Relaxed point defects in LaNi2ZnAl4 (Immm)

Each is one defect in a periodic cell, named by the atoms that it adds and removes. Nearby atoms may have rearranged, and its site needn't be the most stable one. Unless it was free, the lattice is the bulk crystal's, which may come from another functional.

One interstitial Be atom (Al32BeLa8Ni16Zn8), relaxed in r2SCAN with the lattice free:
65
Lattice="-8.0394 6.9973 0 0 -6.9974 9.7321 16.0788 -13.9947 19.4643" pbc="T T T"
Al -6.044 4.843 1.556
Ni -4.061 3.514 2.318
Ni -2.04 0.043 2.565
Al -4.059 1.321 3.278
Al 0.029 -1.29 3.354
La 1.987 -3.484 4.869
Zn -2.074 0.015 4.861
Al -0.054 -1.304 6.415
Al -4.071 1.359 6.458
Ni -2.04 -0.012 7.157
Ni -0.095 -3.484 7.391
Ni 3.957 -3.484 7.635
Al 1.887 -4.806 8.082
Al 1.887 -2.161 8.082
Al -2.068 -2.159 8.175
La 7.992 -6.961 9.727
La 3.995 -6.811 9.727
Zn -0.03 -3.484 9.727
Be 3.009 -3.484 9.727
Al -2.068 -4.808 11.279
Al -2.068 -2.159 11.279
Al 1.887 -4.806 11.372
Al 1.887 -2.161 11.372
Ni 3.957 -3.484 11.819
Ni -0.095 -3.484 12.063
Ni 1.978 -6.979 12.277
Ni 6 -7.01 12.297
Al 3.981 -8.288 13.01
Al 7.986 -8.302 13.039
Al -0.054 -5.663 13.039
Al 3.968 -5.639 12.996
La -2.051 -3.484 14.534
La 10.027 -10.481 14.585
Zn 2.019 -6.982 14.593
Zn 5.965 -6.982 14.593
Al 8.068 -8.287 16.1
Al 0.029 -5.677 16.1
Al 3.968 -8.326 16.19
Al 3.981 -5.676 16.176
Ni 1.978 -6.986 16.909
Ni 6 -6.955 16.889
Ni 8.085 -10.481 17.093
Ni 12.018 -10.481 17.136
Al 6.103 -11.814 17.638
Al 6.103 -9.147 17.638
Al 10.035 -11.81 17.898
Al 10.035 -9.152 17.898
Zn 5.155 -10.481 19.459
Zn 7.987 -10.481 19.459
Zn 12.017 -10.481 19.459
La 3.995 -7.153 19.459
La 7.992 -7.003 19.459
Al 10.035 -11.81 21.02
Al 6.103 -11.814 21.28
Al 6.103 -9.147 21.28
Ni 8.085 -10.481 21.826
Ni 10.017 -13.983 22.009
Al 12.007 -15.323 22.728
Al 8.068 -12.675 22.818
Zn 10.058 -13.98 24.325
La 14.028 -17.478 24.384
Al 12.02 -15.285 25.908
Al 7.986 -12.66 25.879
Ni 10.017 -13.976 26.642
Al 14.01 -18.802 27.64
